Relaxed structures from a DFT study of the aqueous cleavage of the Si-N bond of Si(OH)2-NH in the ring Si(OH)2NH(SiH2NH)2 (a cluster model of silicon nitride) by water (helped by H3PO4); 3 further explicit waters

They can include metastable forms and fragments. Learned potentials proposed many of the starting structures.

The reactants' complex (20 H, 3 N, 10 O, 1 P and 3 Si atoms, singlet), relaxed in B3LYP-D4 in a continuum of water:
37
pbc="F F F"
O 0.358 -1.249 -1.297
Si 1.138 -1.843 -0.01
O 2.733 -2.022 -0.238
N 0.429 -3.264 0.587
Si -1.275 -3.341 0.931
N -1.671 -1.716 1.395
Si -0.63 -0.669 2.253
N 0.943 -0.565 1.299
O 3.509 0.53 -0.852
O 0.68 2.489 -2.35
P 0.117 2.131 -0.907
O -0.628 3.475 -0.548
O 1.265 1.849 0.041
O -0.87 0.979 -0.995
O 1.992 0.316 -3.171
O -2.625 3.19 1.111
O -3.251 0.681 0.198
H -0.189 -0.398 -1.211
H 3.199 -1.179 -0.474
H 1.023 -4.06 0.825
H -1.462 -4.347 2.002
H -2.131 -3.689 -0.226
H -2.479 -1.261 0.958
H -0.19 -1.22 3.548
H -1.169 0.694 2.352
H 1.736 -0.648 1.953
H 2.802 1.126 -0.498
H 4.356 0.941 -0.627
H 1.191 1.716 -2.745
H -1.399 3.383 0.105
H 1.057 0.4 0.869
H 2.731 0.384 -2.527
H 1.415 -0.361 -2.765
H -3.003 2.315 0.843
H -3.329 3.838 0.952
H -3.961 0.634 -0.46
H -2.41 0.761 -0.323

The products' complex (20 H, 3 N, 10 O, 1 P and 3 Si atoms, singlet), relaxed in B3LYP-D4 in a continuum of water:
37
pbc="F F F"
O -1.626 -1 -2.478
Si -0.954 -0.966 -0.996
O 0.666 -0.661 -1.081
N -1.104 -2.454 -0.175
Si 0.082 -3.194 0.848
N 0.469 -2.271 2.277
Si 1.681 -1.121 2.581
N 0.961 0.585 2.486
O 1.656 0.181 -3.376
O 0.625 2.474 -2.383
P 0.726 2.843 -0.917
O -0.74 2.804 -0.266
O 1.528 1.664 -0.159
O 1.354 4.143 -0.553
O -1.658 0.278 -0.166
O -1.608 1.466 -3.53
O -1.875 0.201 2.525
H -1.698 -0.112 -2.928
H 1.077 -0.531 -1.985
H -2.053 -2.817 -0.066
H 1.355 -3.358 0.118
H -0.484 -4.487 1.287
H -0.21 -2.383 3.036
H 2.194 -1.171 3.961
H 2.723 -1.154 1.544
H 1.142 1.062 1.578
H 1.326 1.206 3.219
H 1.377 1.085 -3.075
H 2.624 0.207 -3.415
H -1.156 1.899 -0.285
H 1.269 0.758 -0.495
H -2.129 -0.654 2.908
H -1.769 0.194 0.816
H -2.369 1.997 -3.251
H -0.821 1.889 -3.093
H -0.077 0.551 2.6
H -2.503 0.845 2.89

An intermediate (20 H, 3 N, 10 O, 1 P and 3 Si atoms, singlet), relaxed in B3LYP-D4 in a continuum of water:
37
pbc="F F F"
O -0.873 -3.161 0.864
Si 0.209 -1.909 0.93
O 0.863 -2.358 2.429
N -0.611 -1.37 -0.848
Si -2.398 -1.379 -1.021
N -2.981 -0.527 0.355
Si -2.264 -0.272 1.89
N -0.483 -0.3 1.561
O 1.978 0.168 3.053
O 2.296 2.876 -1.282
P 1.894 1.616 -0.415
O 2.526 0.407 -1.267
O 2.562 1.732 0.923
O 0.386 1.423 -0.383
O 1.008 3.199 -3.54
O 1.653 -1.791 0.089
O -1.24 2.222 -2.384
H -0.857 -3.742 1.641
H 1.43 -1.672 2.832
H -0.195 -2.006 -1.539
H -2.818 -2.786 -1.146
H -2.768 -0.633 -2.243
H -3.881 -0.059 0.219
H -2.484 -1.33 2.895
H -2.622 1.055 2.423
H -0.236 0.467 0.876
H 2.214 0.643 3.862
H 2.228 0.765 2.299
H -0.236 -0.436 -1.081
H 2.26 -0.468 -0.885
H -0.689 1.866 -1.638
H 1.824 2.975 -2.172
H 1.324 2.611 -4.242
H 2.425 -2.054 0.615
H -1.623 1.446 -2.818
H 0.125 2.835 -3.266
H 0.053 -0.054 2.413

An intermediate (20 H, 3 N, 10 O, 1 P and 3 Si atoms, singlet), relaxed in B3LYP-D4 in a continuum of water:
37
pbc="F F F"
O -0.641 1.476 -2.3
Si -0.184 0.101 -1.485
O 0.801 0.262 -0.165
N -0.634 -1.467 -2.037
Si 0.246 -2.943 -2.142
N 1.931 -2.552 -2.103
Si 2.746 -1.062 -2.287
N 1.445 0.14 -2.607
O -1.921 -1.726 1.263
O 1.048 1.755 3.231
P -0.086 0.64 3.359
O -1.451 1.271 3.347
O 0.235 0.007 4.798
O 0.158 -0.465 2.359
O -1.776 0.207 -0.468
O -1.967 2.38 0.979
O 0.808 2.893 0.85
H -1.521 1.83 -2.109
H 0.487 -0.007 0.738
H -1.645 -1.616 -2.053
H -0.048 -3.869 -1.016
H -0.135 -3.66 -3.388
H 2.541 -3.36 -1.951
H 3.663 -1.046 -3.45
H 3.477 -0.605 -1.089
H 1.834 1.087 -2.516
H -1.174 -1.339 1.796
H -2.697 -1.696 1.843
H 0.999 2.256 2.357
H 1.138 0.082 -3.586
H 0.006 0.584 5.546
H -1.906 1.058 0.063
H -1.926 -0.561 0.178
H -1.872 2.02 1.907
H -2.785 2.899 0.96
H -0.17 2.965 0.821
H 0.978 2.061 0.356

An intermediate (20 H, 3 N, 10 O, 1 P and 3 Si atoms, singlet), relaxed in B3LYP-D4 in a continuum of water:
37
pbc="F F F"
O 1.069 -0.573 -0.345
Si 0.449 0.392 -1.548
O 0.69 -0.039 -3.135
N 2.221 1.26 -1.634
Si 2.294 2.974 -2.206
N 1.479 3.864 -0.998
Si -0.025 3.328 -0.332
N -0.389 1.852 -1.149
O 1.31 0.506 2.207
O -2.7 -2.369 2.373
P -1.597 -1.475 1.67
O -0.958 -0.689 2.902
O -0.527 -2.319 1.006
O -2.314 -0.527 0.736
O -1.794 -4.187 4.066
O -1.207 -0.518 -1.56
O -0.954 -3.136 -1.541
H 0.495 -1.273 0.06
H -0.056 -0.456 -3.59
H 2.794 0.645 -2.227
H 1.654 2.958 -3.535
H 3.705 3.399 -2.295
H 1.994 4.607 -0.523
H -1.159 4.251 -0.579
H 0.135 3.193 1.141
H -1.392 1.774 -1.327
H -1.04 -4.663 3.683
H 1.347 0.217 1.266
H -2.341 -3.052 3.016
H -0.102 -0.21 2.675
H 2.655 1.202 -0.705
H 1.189 1.468 2.172
H -1.439 -3.775 4.871
H -1.71 -0.466 -0.662
H -1.147 -1.508 -1.735
H -0.851 -3.019 -0.561
H -1.777 -3.634 -1.659

An intermediate (20 H, 3 N, 10 O, 1 P and 3 Si atoms, singlet), relaxed in B3LYP-D4 in a continuum of water:
37
pbc="F F F"
O 0.952 -0.596 -0.815
Si 0.254 0.521 -1.857
O 0.587 0.371 -3.493
N 2.102 1.405 -1.805
Si 2.218 3.151 -2.206
N 1.399 3.936 -0.927
Si -0.076 3.32 -0.264
N -0.499 1.949 -1.216
O 1.258 0.224 1.793
O -2.904 -2.276 1.964
P -1.789 -1.475 1.218
O -1.172 -0.534 2.32
O -0.738 -2.308 0.548
O -2.592 -0.606 0.199
O -1.959 -3.998 3.622
O -1.318 -0.294 -1.961
O 0.326 -4.25 2.169
H 0.353 -1.302 -0.479
H -0.142 0.017 -4.023
H 2.664 0.83 -2.443
H 1.605 3.289 -3.542
H 3.633 3.581 -2.238
H 1.906 4.655 -0.409
H -1.207 4.278 -0.341
H 0.149 3.018 1.177
H -1.513 1.89 -1.326
H -1.082 -4.176 3.189
H 1.292 0.001 0.831
H -2.56 -2.938 2.669
H -0.224 -0.21 2.133
H 2.508 1.243 -0.876
H 1.334 1.191 1.836
H -1.749 -3.621 4.491
H -2.104 -0.466 -0.71
H -1.315 -1.151 -2.413
H 0.018 -3.584 1.507
H 0.387 -5.086 1.682

An intermediate (20 H, 3 N, 10 O, 1 P and 3 Si atoms, singlet), relaxed in B3LYP-D4 in a continuum of water:
37
pbc="F F F"
O 0.764 1.746 -2.928
Si 0.374 0.923 -1.519
O 1.151 -0.544 -1.259
N -0.997 1.307 -0.545
Si -2.649 0.837 -0.42
N -2.834 -0.764 -1.055
Si -1.886 -1.49 -2.277
N -0.818 -0.161 -2.82
O 3.442 -0.68 0.188
O 0.246 -2.192 0.637
P 0.385 -1.657 2.129
O 0.457 -3.025 2.963
O 1.692 -0.896 2.271
O -0.853 -0.954 2.591
O -0.802 1.677 3.09
O 1.444 1.892 -0.497
O 1.533 1.632 2.009
H 1.327 2.523 -2.797
H 2.039 -0.5 -0.82
H -0.752 1.968 0.194
H -3.541 1.777 -1.156
H -3.065 0.878 1.003
H -3.703 -1.241 -0.806
H -2.712 -1.958 -3.415
H -1.004 -2.591 -1.846
H -1.356 0.531 -3.355
H 3.911 -1.507 0.004
H 2.901 -0.861 0.995
H 0.545 -1.56 -0.081
H 1.236 -3.574 2.769
H -0.133 -0.523 -3.493
H -1.524 2.12 2.619
H -0.921 0.703 2.915
H 1.487 1.768 0.975
H 2.36 1.973 -0.801
H 0.604 1.808 2.396
H 1.653 0.617 2.142

An intermediate (20 H, 3 N, 10 O, 1 P and 3 Si atoms, singlet), relaxed in B3LYP-D4 in a continuum of water:
37
pbc="F F F"
O -1.991 -1.284 -1.253
Si -0.524 -0.522 -1.28
O 0.562 -0.428 -2.518
N -1.494 0.965 -2.198
Si -3.082 1.511 -1.538
N -2.849 1.662 0.16
Si -1.714 0.909 1.202
N -0.274 0.657 0.132
O 0.634 -3.313 2.997
O 2.604 -2.017 -1.349
P 1.822 -1.92 -0.072
O 1.938 -3.291 0.713
O 2.174 -0.745 0.833
O 0.272 -1.796 -0.41
O 0.861 2.786 -1.297
O 3.116 1.479 -0.48
O 0.938 -0.624 3.241
H -1.992 -2.148 -0.814
H 1.351 -1.002 -2.4
H -0.835 1.755 -2.27
H -3.405 2.837 -2.105
H -4.076 0.515 -1.974
H -3.451 2.357 0.609
H -1.341 1.816 2.301
H -2.068 -0.433 1.699
H 0.049 1.578 -0.249
H 0.661 -2.343 3.207
H -0.305 -3.522 2.869
H -1.624 0.646 -3.167
H 1.43 -3.325 1.587
H 1.478 -0.619 2.41
H 1.744 2.402 -1.057
H 0.855 3.68 -0.924
H 3.659 1.15 -1.212
H 2.804 0.664 -0.01
H 1.539 -0.336 3.945
H 0.538 0.301 0.672
